Relaxed crystal structures

NdClF2 (R-3m), relaxed in rev-vdW-DF2:
{"group": "R-3m", "cell": {"a": 4.074, "c": 29.905}, "sites": [["Nd", "6c", 0, 0, 0.1079], ["Cl", "6c", 0, 0, 0.2855], ["F", "6c", 0, 0, 0.1867], ["F", "6c", 0, 0, 0.4465]]}

C3F (R-3m), relaxed in rev-vdW-DF2:
{"group": "R-3m", "cell": {"a": 2.544, "c": 29.528}, "sites": [["C", "6c", 0, 0, 0.342], ["C", "6c", 0, 0, 0.3945], ["C", "6c", 0, 0, 0.0782], ["F", "6c", 0, 0, 0.1247]]}

CH (R-3m), relaxed in rev-vdW-DF2:
{"group": "R-3m", "cell": {"a": 2.533, "c": 27.97}, "sites": [["C", "6c", 0, 0, 0.3416], ["C", "6c", 0, 0, 0.1749], ["H", "6c", 0, 0, 0.3814], ["H", "6c", 0, 0, 0.2148]]}

Al2CS (R-3m), relaxed in rev-vdW-DF2:
{"group": "R-3m", "cell": {"a": 3.501, "c": 35.004}, "sites": [["Al", "6c", 0, 0, 0.4235], ["Al", "6c", 0, 0, 0.6924], ["C", "6c", 0, 0, 0.3684], ["S", "6c", 0, 0, 0.7881]]}

MgBeNH (R-3m), relaxed in rev-vdW-DF2:
{"group": "R-3m", "cell": {"a": 2.961, "c": 27.661}, "sites": [["Mg", "6c", 0, 0, 0.0922], ["Be", "6c", 0, 0, 0.6902], ["N", "6c", 0, 0, 0.3741], ["H", "6c", 0, 0, 0.7928]]}

MgBeNF (R-3m), relaxed in rev-vdW-DF2:
{"group": "R-3m", "cell": {"a": 2.989, "c": 28.378}, "sites": [["Mg", "6c", 0, 0, 0.0893], ["Be", "6c", 0, 0, 0.6892], ["N", "6c", 0, 0, 0.373], ["F", "6c", 0, 0, 0.7904]]}

ScBeCF (R-3m), relaxed in rev-vdW-DF2:
{"group": "R-3m", "cell": {"a": 3.19, "c": 28.603}, "sites": [["Sc", "6c", 0, 0, 0.0875], ["Be", "6c", 0, 0, 0.6885], ["C", "6c", 0, 0, 0.3765], ["F", "6c", 0, 0, 0.795]]}

ScBeCH (R-3m), relaxed in rev-vdW-DF2:
{"group": "R-3m", "cell": {"a": 3.232, "c": 24.081}, "sites": [["Sc", "6c", 0, 0, 0.103], ["Be", "6c", 0, 0, 0.693], ["C", "6c", 0, 0, 0.3845], ["H", "6c", 0, 0, 0.8091]]}

BS (R-3m), relaxed in rev-vdW-DF2:
{"group": "R-3m", "cell": {"a": 3.055, "c": 40.721}, "sites": [["B", "6c", 0, 0, 0.0208], ["B", "6c", 0, 0, 0.5208], ["S", "6c", 0, 0, 0.3749], ["S", "6c", 0, 0, 0.2082]]}

BN (R-3m), relaxed in rev-vdW-DF2:
{"group": "R-3m", "cell": {"a": 2.511, "c": 39.191}, "sites": [["B", "6c", 0, 0, 0.3752], ["B", "6c", 0, 0, 0.7916], ["N", "6c", 0, 0, 0.7085], ["N", "6c", 0, 0, 0.125]]}
